Relaxed structures: FrCoF3

One point defect at a time was put into FrCoF3: Co vacancy; Fr vacancy. The perfect cell has 30 atoms. Its lattice was held, and the atoms relaxed.

FrCoF3 (P63/mmc), spin-polarized, relaxed in r2SCAN:
{"group": "P6_3/mmc", "cell": {"a": 6.376, "c": 5.351}, "sites": [["Co", "2a", 0, 0, 0], ["F", "6h", 0.1405, 0.2811, 0.75], ["Fr", "2c", "1/3", "2/3", 0.25]]}

FrCoF3 (P63/mmc), spin-polarized, relaxed in PBEsol:
{"group": "P6_3/mmc", "cell": {"a": 6.357, "c": 5.143}, "sites": [["Co", "2a", 0, 0, 0], ["F", "6h", 0.1425, 0.2849, 0.25], ["Fr", "2d", "1/3", "2/3", 0.75]]}

FrCoF3 (P63/mmc), spin-polarized, relaxed in r2SCAN+rVV10:
{"group": "P6_3/mmc", "cell": {"a": 6.288, "c": 5.31}, "sites": [["Co", "2a", 0, 0, 0], ["F", "6h", 0.1426, 0.2852, 0.75], ["Fr", "2c", "1/3", "2/3", 0.25]]}

A neutral Co vacancy in FrCoF3 (P63/mmc), 30-atom cell, spin-polarized, relaxed in r2SCAN:
{"group": "R-3", "cell": {"a": 11.044, "c": 16.052}, "sites": [["Co", "3b", 0, 0, 0.5], ["Co", "6c", 0, 0, 0.1601], ["Co", "6c", 0, 0, 0.3338], ["F", "18f", 0.0002, 0.847, 0.8926], ["F", "18f", 0.0013, 0.8658, 0.2557], ["F", "18f", 0.0024, 0.1382, 0.4157], ["Fr", "18f", 0.0015, 0.3207, 0.9219]]}

A neutral Co vacancy in FrCoF3 (P63/mmc), 30-atom cell, spin-polarized, relaxed in PBEsol:
{"group": "R-3", "cell": {"a": 11.011, "c": 15.429}, "sites": [["Co", "3b", 0, 0, 0.5], ["Co", "6c", 0, 0, 0.158], ["Co", "6c", 0, 0, 0.3333], ["F", "18f", 0.0006, 0.8482, 0.8986], ["F", "18f", 0.001, 0.8635, 0.2518], ["F", "18f", 0.0023, 0.1406, 0.4171], ["Fr", "18f", 0.0018, 0.3211, 0.9214]]}

A neutral Co vacancy in FrCoF3 (P63/mmc), 30-atom cell, spin-polarized, relaxed in r2SCAN+rVV10:
{"group": "R-3", "cell": {"a": 10.892, "c": 15.929}, "sites": [["Co", "3b", 0, 0, 0.5], ["Co", "6c", 0, 0, 0.1579], ["Co", "6c", 0, 0, 0.3328], ["F", "18f", 0.0003, 0.8451, 0.8953], ["F", "18f", 0.0015, 0.8646, 0.2541], ["F", "18f", 0.0026, 0.1401, 0.4151], ["Fr", "18f", 0.001, 0.3215, 0.9222]]}

A neutral Fr vacancy in FrCoF3 (P63/mmc), 30-atom cell, spin-polarized, relaxed in r2SCAN:
{"group": "R32", "cell": {"a": 11.044, "c": 16.052}, "sites": [["Co", "18f", 0.0018, 0.6646, 0.2494], ["F", "9d", 0, 0.8057, 0], ["F", "9e", 0, 0.5284, 0.5], ["F", "18f", 0.0011, 0.8027, 0.6718], ["F", "18f", 0.0045, 0.5309, 0.8325], ["Fr", "6c", 0, 0, 0.168], ["Fr", "9d", 0, 0.3378, 0]]}

A neutral Fr vacancy in FrCoF3 (P63/mmc), 30-atom cell, spin-polarized, relaxed in PBEsol:
{"group": "R32", "cell": {"a": 11.011, "c": 15.429}, "sites": [["Co", "18f", 0.0001, 0.6637, 0.7463], ["F", "9d", 0, 0.5225, 0], ["F", "9e", 0, 0.8068, 0.5], ["F", "18f", 0.0013, 0.8008, 0.1703], ["F", "18f", 0.0049, 0.5256, 0.333], ["Fr", "6c", 0, 0, 0.3313], ["Fr", "9e", 0, 0.3383, 0.5]]}

A neutral Fr vacancy in FrCoF3 (P63/mmc), 30-atom cell, spin-polarized, relaxed in r2SCAN+rVV10:
{"group": "R32", "cell": {"a": 10.892, "c": 15.929}, "sites": [["Co", "18f", 0.0019, 0.6715, 0.5827], ["F", "9d", 0, 0.8072, 0], ["F", "9e", 0, 0.5274, 0.5], ["F", "18f", 0.0008, 0.8049, 0.6721], ["F", "18f", 0.0028, 0.5274, 0.8324], ["Fr", "6c", 0, 0, 0.1678], ["Fr", "9d", 0, 0.3374, 0]]}
